Relaxed crystal structures

Rb7Na4LiCe4F24 (P1), relaxed in r2SCAN+U:
{"group": "P1", "cell": {"a": 8.999, "b": 8.976, "c": 9.08, "alpha": 90.41, "beta": 90.27, "gamma": 90.07}, "sites": [["Li", "1a", 0.4282, 0.2501, 0.7479], ["Rb", "1a", 0.2479, 0.2533, 0.249], ["Rb", "1a", 0.7774, 0.2553, 0.2521], ["Rb", "1a", 0.7833, 0.2483, 0.7511], ["Rb", "1a", 0.7612, 0.7436, 0.7485], ["Rb", "1a", 0.7605, 0.768, 0.2512], ["Rb", "1a", 0.2311, 0.7578, 0.2518], ["Rb", "1a", 0.236, 0.7359, 0.7504], ["Na", "1a", -0.0008, -0.0035, 0.004], ["Na", "1a", 0.501, 0.0015, 0.5011], ["Na", "1a", 0.4991, 0.4945, -0.0017], ["Na", "1a", 0, 0.5048, 0.4982], ["Ce", "1a", 0.4928, 0, -0.0016], ["Ce", "1a", 0.0096, 0.0059, 0.509], ["Ce", "1a", 0.0038, 0.497, -0.0013], ["Ce", "1a", 0.4976, 0.4963, 0.4962], ["F", "1a", 0.2477, -0.0629, -0.0079], ["F", "1a", 0.7426, 0.0383, 0.0231], ["F", "1a", 0.5202, 0.0531, 0.7494], ["F", "1a", 0.477, 0.013, 0.2491], ["F", "1a", 0.425, 0.2463, -0.0383], ["F", "1a", 0.021, 0.246, 0.0273], ["F", "1a", 0.7552, 0.039, 0.4846], ["F", "1a", 0.2547, -0.0591, 0.5146], ["F", "1a", 0.0142, -0.0098, 0.256], ["F", "1a", -0.0286, -0.0111, 0.7566], ["F", "1a", 0.0265, 0.256, 0.477], ["F", "1a", 0.4301, 0.2496, 0.5336], ["F", "1a", 0.7509, 0.4546, -0.01], ["F", "1a", 0.252, 0.5498, 0.0159], ["F", "1a", -0.0056, 0.5167, 0.7477], ["F", "1a", -0.0129, 0.5161, 0.2494], ["F", "1a", -0.0463, 0.7472, 0.0044], ["F", "1a", 0.541, 0.7505, -0.0222], ["F", "1a", 0.2512, 0.5537, 0.4846], ["F", "1a", 0.7466, 0.4528, 0.5101], ["F", "1a", 0.5079, 0.4596, 0.2482], ["F", "1a", 0.4955, 0.455, 0.7483], ["F", "1a", 0.5476, 0.7461, 0.5089], ["F", "1a", -0.0415, 0.7554, 0.499]]}

Rb7Na4La4AuF24 (P1), no spin, relaxed in r2SCAN+U:
{"group": "P1", "cell": {"a": 9.018, "b": 9.09, "c": 9.085, "alpha": 89.88, "beta": 88.59, "gamma": 90.23}, "sites": [["Au", "1a", 0.2983, 0.2553, 0.8257], ["Rb", "1a", 0.2606, 0.2419, 0.2627], ["Rb", "1a", 0.755, 0.2502, 0.2571], ["Rb", "1a", 0.779, 0.2567, 0.7575], ["Rb", "1a", 0.7587, 0.7493, 0.7436], ["Rb", "1a", 0.7567, 0.7494, 0.259], ["Rb", "1a", 0.2435, 0.7435, 0.2561], ["Rb", "1a", 0.231, 0.7584, 0.7394], ["Na", "1a", -0.0029, 0, -0.0022], ["Na", "1a", 0.5057, -0.0056, 0.5], ["Na", "1a", 0.5, 0.5051, 0.0207], ["Na", "1a", -0.0102, 0.5025, 0.5], ["La", "1a", 0.507, -0.0003, -0.0103], ["La", "1a", 0.0045, 0.0065, 0.4976], ["La", "1a", 0.0075, 0.4987, 0.0013], ["La", "1a", 0.4847, 0.4898, 0.5102], ["F", "1a", 0.2448, 0.0543, -0.0914], ["F", "1a", 0.7501, -0.0404, 0.0337], ["F", "1a", -0.0379, 0.2473, 0.0078], ["F", "1a", 0.0454, 0.7531, 0.0062], ["F", "1a", 0.0539, 0.0067, 0.2431], ["F", "1a", -0.0408, -0.0118, 0.7494], ["F", "1a", 0.7537, -0.0072, 0.4445], ["F", "1a", 0.2561, -0.0243, 0.5164], ["F", "1a", 0.5038, 0.2438, 0.4576], ["F", "1a", 0.4995, 0.7397, 0.5517], ["F", "1a", 0.5749, 0.0195, 0.7454], ["F", "1a", 0.4565, -0.028, 0.2378], ["F", "1a", 0.7504, 0.5278, -0.033], ["F", "1a", 0.2525, 0.4815, 0.0743], ["F", "1a", 0.4572, 0.7516, -0.0385], ["F", "1a", 0.539, 0.2498, 0.0392], ["F", "1a", 0.5337, 0.5347, 0.2657], ["F", "1a", 0.3821, 0.4532, 0.764], ["F", "1a", 0.2396, 0.5048, 0.4522], ["F", "1a", 0.7333, 0.4917, 0.5633], ["F", "1a", -0.0132, 0.7517, 0.4907], ["F", "1a", -0.0237, 0.257, 0.488], ["F", "1a", 0.0161, 0.5247, 0.7489], ["F", "1a", -0.0559, 0.507, 0.2502]]}

Rb2NaCeF6 (Fm-3m), relaxed in HSEsol:
{"group": "Fm-3m", "cell": {"a": 9.014}, "sites": [["Rb", "8c", 0.25, 0.25, 0.25], ["Na", "4a", 0, 0, 0], ["Ce", "4b", 0.5, 0.5, 0.5], ["F", "24e", 0.2495, 0, 0]]}

Rb7Na4AgCe4F24 (P1), relaxed in r2SCAN+U:
{"group": "P1", "cell": {"a": 9.011, "b": 8.979, "c": 9.064, "alpha": 89.32, "beta": 90.08, "gamma": 90.45}, "sites": [["Ag", "1a", 0.2659, 0.1475, 0.7294], ["Rb", "1a", 0.2507, 0.2485, 0.2423], ["Rb", "1a", 0.7523, 0.2648, 0.2535], ["Rb", "1a", 0.7727, 0.2492, 0.7561], ["Rb", "1a", 0.7438, 0.7408, 0.7521], ["Rb", "1a", 0.7491, 0.7414, 0.2468], ["Rb", "1a", 0.2444, 0.7421, 0.2508], ["Rb", "1a", 0.2516, 0.7432, 0.7475], ["Na", "1a", 0.005, 0.0021, -0.0031], ["Na", "1a", 0.5, -0.0093, 0.499], ["Na", "1a", 0.5036, 0.5003, 0.0085], ["Na", "1a", -0.0071, 0.5, 0.4994], ["Ce", "1a", 0.5077, 0.0054, 0.0009], ["Ce", "1a", -0.0035, 0.0012, 0.4934], ["Ce", "1a", 0.0061, 0.5007, -0.0019], ["Ce", "1a", 0.4868, 0.4893, 0.5147], ["F", "1a", 0.2557, 0.0553, -0.022], ["F", "1a", 0.7557, -0.0379, -0.0162], ["F", "1a", 0.4913, -0.0383, 0.7506], ["F", "1a", 0.4983, 0.0379, 0.2513], ["F", "1a", 0.5608, 0.2529, -0.0174], ["F", "1a", -0.0346, 0.25, 0.0272], ["F", "1a", 0.7469, 0.0451, 0.5083], ["F", "1a", 0.2476, -0.046, 0.5017], ["F", "1a", 0.0071, -0.0296, 0.2451], ["F", "1a", 0.0237, 0.038, 0.7459], ["F", "1a", 0.0241, 0.2508, 0.4547], ["F", "1a", 0.4247, 0.2382, 0.5566], ["F", "1a", 0.7543, 0.5404, 0.006], ["F", "1a", 0.2553, 0.4835, 0.0311], ["F", "1a", -0.0156, 0.4945, 0.7482], ["F", "1a", -0.0143, 0.5293, 0.2491], ["F", "1a", 0.0446, 0.7536, -0.0236], ["F", "1a", 0.4766, 0.7561, 0.0443], ["F", "1a", 0.2423, 0.5497, 0.4956], ["F", "1a", 0.7375, 0.4482, 0.5123], ["F", "1a", 0.5004, 0.4569, 0.2644], ["F", "1a", 0.4984, 0.5437, 0.7594], ["F", "1a", 0.5346, 0.7384, 0.4753], ["F", "1a", -0.0534, 0.7529, 0.5166]]}

Rb7Na4Ce4CuF24 (P1), relaxed in r2SCAN+U:
{"group": "P1", "cell": {"a": 8.998, "b": 8.998, "c": 9.045, "alpha": 89.65, "beta": 89.13, "gamma": 90.33}, "sites": [["Cu", "1a", 0.3183, 0.2775, 0.8576], ["Rb", "1a", 0.2519, 0.2377, 0.2613], ["Rb", "1a", 0.7502, 0.2518, 0.2601], ["Rb", "1a", 0.7721, 0.2513, 0.7559], ["Rb", "1a", 0.7571, 0.7528, 0.7402], ["Rb", "1a", 0.7491, 0.7492, 0.265], ["Rb", "1a", 0.2448, 0.7414, 0.2542], ["Rb", "1a", 0.2324, 0.743, 0.7328], ["Na", "1a", -0.0005, 0.0043, -0.0018], ["Na", "1a", 0.5026, -0.009, 0.5], ["Na", "1a", 0.5012, 0.5086, 0.0178], ["Na", "1a", -0.0107, 0.4995, 0.501], ["Ce", "1a", 0.504, -0.0007, -0.0093], ["Ce", "1a", 0.0047, 0.0035, 0.499], ["Ce", "1a", 0, 0.5018, 0.0021], ["Ce", "1a", 0.4835, 0.4836, 0.5132], ["F", "1a", 0.2562, 0.1001, -0.0521], ["F", "1a", 0.7473, -0.0437, 0.0284], ["F", "1a", 0.5624, 0.0139, 0.7464], ["F", "1a", 0.464, -0.0285, 0.2388], ["F", "1a", 0.545, 0.2518, 0.023], ["F", "1a", -0.0513, 0.2525, 0.0121], ["F", "1a", 0.7533, -0.005, 0.4571], ["F", "1a", 0.2538, -0.0329, 0.5113], ["F", "1a", 0.0436, -0.0031, 0.2459], ["F", "1a", -0.0349, -0.0078, 0.7497], ["F", "1a", -0.0144, 0.2537, 0.4778], ["F", "1a", 0.4972, 0.2397, 0.4554], ["F", "1a", 0.7482, 0.5444, -0.0242], ["F", "1a", 0.2498, 0.4618, 0.0494], ["F", "1a", 0.0081, 0.5138, 0.751], ["F", "1a", -0.0463, 0.5136, 0.2506], ["F", "1a", 0.054, 0.753, -0.0021], ["F", "1a", 0.4435, 0.7534, -0.0325], ["F", "1a", 0.2394, 0.5106, 0.4628], ["F", "1a", 0.7335, 0.485, 0.5515], ["F", "1a", 0.5237, 0.528, 0.2668], ["F", "1a", 0.413, 0.4407, 0.7684], ["F", "1a", 0.5028, 0.7346, 0.5466], ["F", "1a", -0.0175, 0.7497, 0.4993]]}

Rb7Na4Ce4SnF24 (P1), relaxed in r2SCAN+U:
{"group": "P1", "cell": {"a": 8.999, "b": 8.968, "c": 9.142, "alpha": 90.16, "beta": 89.72, "gamma": 90.09}, "sites": [["Sn", "1a", 0.3019, 0.2253, 0.7328], ["Rb", "1a", 0.2472, 0.2599, 0.25], ["Rb", "1a", 0.7584, 0.2554, 0.2486], ["Rb", "1a", 0.7619, 0.2483, 0.7488], ["Rb", "1a", 0.7626, 0.7392, 0.7541], ["Rb", "1a", 0.76, 0.7411, 0.2556], ["Rb", "1a", 0.2379, 0.7317, 0.2555], ["Rb", "1a", 0.2442, 0.7337, 0.7537], ["Na", "1a", -0.0018, -0.0081, 0.0051], ["Na", "1a", 0.5088, 0.002, 0.4905], ["Na", "1a", 0.5028, 0.5029, -0.0014], ["Na", "1a", -0.0012, 0.5028, 0.4986], ["Ce", "1a", 0.4921, -0.004, 0.0062], ["Ce", "1a", 0.0033, 0.0039, 0.51], ["Ce", "1a", 0.0019, 0.488, -0.0031], ["Ce", "1a", 0.4988, 0.4963, 0.5061], ["F", "1a", 0.2498, -0.0727, 0.0052], ["F", "1a", 0.7385, 0.0464, -0.0002], ["F", "1a", 0.4606, 0.0351, 0.7454], ["F", "1a", 0.4823, 0.0366, 0.2482], ["F", "1a", 0.4355, 0.2486, -0.0416], ["F", "1a", 0.0191, 0.2402, 0.0456], ["F", "1a", 0.755, -0.0473, 0.4976], ["F", "1a", 0.2595, 0.0791, 0.5247], ["F", "1a", 0.0117, -0.0199, 0.2616], ["F", "1a", -0.0358, -0.016, 0.7553], ["F", "1a", -0.0442, 0.2521, 0.4908], ["F", "1a", 0.5748, 0.2498, 0.4996], ["F", "1a", 0.7493, 0.448, -0.011], ["F", "1a", 0.2518, 0.5361, 0.0094], ["F", "1a", -0.0056, 0.506, 0.7477], ["F", "1a", -0.0122, 0.5119, 0.2474], ["F", "1a", -0.0458, 0.7393, 0.0032], ["F", "1a", 0.5536, 0.7538, 0.0157], ["F", "1a", 0.2479, 0.4791, 0.4664], ["F", "1a", 0.7487, 0.5496, 0.5022], ["F", "1a", 0.5115, 0.4813, 0.2527], ["F", "1a", 0.5084, 0.5554, 0.7513], ["F", "1a", 0.4569, 0.7518, 0.4824], ["F", "1a", 0.053, 0.7548, 0.5118]]}

Rb7Na4CaCe4F24 (P1), relaxed in r2SCAN+U:
{"group": "P1", "cell": {"a": 9.034, "b": 9.094, "c": 8.943, "alpha": 91.78, "beta": 88.73, "gamma": 91.25}, "sites": [["Ca", "1a", 0.345, 0.2046, 0.7539], ["Rb", "1a", 0.2344, 0.2634, 0.2419], ["Rb", "1a", 0.7507, 0.2667, 0.2494], ["Rb", "1a", 0.7633, 0.2683, 0.7429], ["Rb", "1a", 0.7513, 0.7432, 0.753], ["Rb", "1a", 0.7804, 0.7336, 0.2508], ["Rb", "1a", 0.2251, 0.7377, 0.2448], ["Rb", "1a", 0.222, 0.7584, 0.7426], ["Na", "1a", 0, 0, -0.0004], ["Na", "1a", 0.5048, -0.0088, 0.4985], ["Na", "1a", 0.5015, 0.4951, 0.0018], ["Na", "1a", -0.006, 0.5082, 0.49], ["Ce", "1a", 0.5032, -0.0156, 0.0111], ["Ce", "1a", 0.0031, 0.0203, 0.5071], ["Ce", "1a", 0.0139, 0.4841, -0.0247], ["Ce", "1a", 0.485, 0.5011, 0.5055], ["F", "1a", 0.2632, 0.0262, -0.0748], ["F", "1a", 0.7464, -0.0301, 0.0545], ["F", "1a", 0.5379, 0.0402, 0.7556], ["F", "1a", 0.4362, -0.0184, 0.2559], ["F", "1a", 0.4838, 0.2373, -0.0033], ["F", "1a", -0.0435, 0.2427, 0.0242], ["F", "1a", 0.7541, -0.0021, 0.4537], ["F", "1a", 0.2528, 0.0269, 0.586], ["F", "1a", 0.0623, 0.0018, 0.2548], ["F", "1a", -0.0659, -0.0113, 0.7518], ["F", "1a", -0.0364, 0.2614, 0.4651], ["F", "1a", 0.4659, 0.2435, 0.5108], ["F", "1a", 0.7548, 0.5037, -0.0241], ["F", "1a", 0.2562, 0.4979, 0.0461], ["F", "1a", -0.0201, 0.5535, 0.7348], ["F", "1a", -0.0221, 0.5056, 0.2344], ["F", "1a", 0.0242, 0.7435, 0.0042], ["F", "1a", 0.4791, 0.742, -0.0461], ["F", "1a", 0.2426, 0.5189, 0.4525], ["F", "1a", 0.7366, 0.5053, 0.5152], ["F", "1a", 0.5318, 0.5025, 0.2547], ["F", "1a", 0.4766, 0.4277, 0.7545], ["F", "1a", 0.4896, 0.749, 0.5513], ["F", "1a", 0.007, 0.7676, 0.4838]]}

Rb7KNa4Ce4F24 (P1), relaxed in r2SCAN+U:
{"group": "P1", "cell": {"a": 8.992, "b": 9.074, "c": 8.976, "alpha": 89.83, "beta": 90.03, "gamma": 90.06}, "sites": [["K", "1a", 0.2557, 0.2512, 0.8033], ["Rb", "1a", 0.2529, 0.2505, 0.2531], ["Rb", "1a", 0.7461, 0.2494, 0.2541], ["Rb", "1a", 0.76, 0.2492, 0.7552], ["Rb", "1a", 0.75, 0.7506, 0.7434], ["Rb", "1a", 0.7459, 0.7512, 0.2831], ["Rb", "1a", 0.2383, 0.7512, 0.2345], ["Rb", "1a", 0.2539, 0.7483, 0.7358], ["Na", "1a", 0.0009, 0.0016, -0.0013], ["Na", "1a", 0.4998, 0, 0.5012], ["Na", "1a", 0.4993, 0.4991, -0.0005], ["Na", "1a", 0.0016, 0.5001, 0.5], ["Ce", "1a", 0.5027, -0.0037, -0.0016], ["Ce", "1a", 0.0065, 0.006, 0.5011], ["Ce", "1a", -0.0032, 0.5033, -0.0027], ["Ce", "1a", 0.4957, 0.4952, 0.5017], ["F", "1a", 0.2518, 0.0232, 0.0384], ["F", "1a", 0.7521, -0.0113, -0.0515], ["F", "1a", 0.4492, 0.0213, 0.75], ["F", "1a", 0.5454, -0.0153, 0.249], ["F", "1a", 0.5148, 0.2482, 0.0106], ["F", "1a", -0.0202, 0.2529, 0.0293], ["F", "1a", 0.7536, 0.0064, 0.5387], ["F", "1a", 0.2533, -0.0195, 0.4508], ["F", "1a", -0.0327, -0.034, 0.2509], ["F", "1a", 0.0452, 0.0496, 0.749], ["F", "1a", -0.0017, 0.2528, 0.4511], ["F", "1a", 0.4983, 0.2467, 0.4709], ["F", "1a", 0.7477, 0.5103, -0.0531], ["F", "1a", 0.2474, 0.4771, 0.0375], ["F", "1a", 0.0445, 0.4589, 0.7501], ["F", "1a", -0.0359, 0.5397, 0.2472], ["F", "1a", 0.0267, 0.7518, -0.041], ["F", "1a", 0.4723, 0.7472, -0.0201], ["F", "1a", 0.2488, 0.52, 0.4494], ["F", "1a", 0.7486, 0.4939, 0.5418], ["F", "1a", 0.544, 0.5124, 0.2508], ["F", "1a", 0.4449, 0.4749, 0.7501], ["F", "1a", 0.5139, 0.7477, 0.5243], ["F", "1a", -0.0075, 0.7543, 0.5375]]}
